Relaxed crystal structures

V3Se2 (I4/mmm), relaxed in r2SCAN+rVV10:
{"group": "I4/mmm", "cell": {"a": 3.209, "c": 16.488}, "sites": [["V", "2a", 0, 0, 0], ["V", "4e", 0, 0, 0.4094], ["Se", "4e", 0, 0, 0.1588]]}
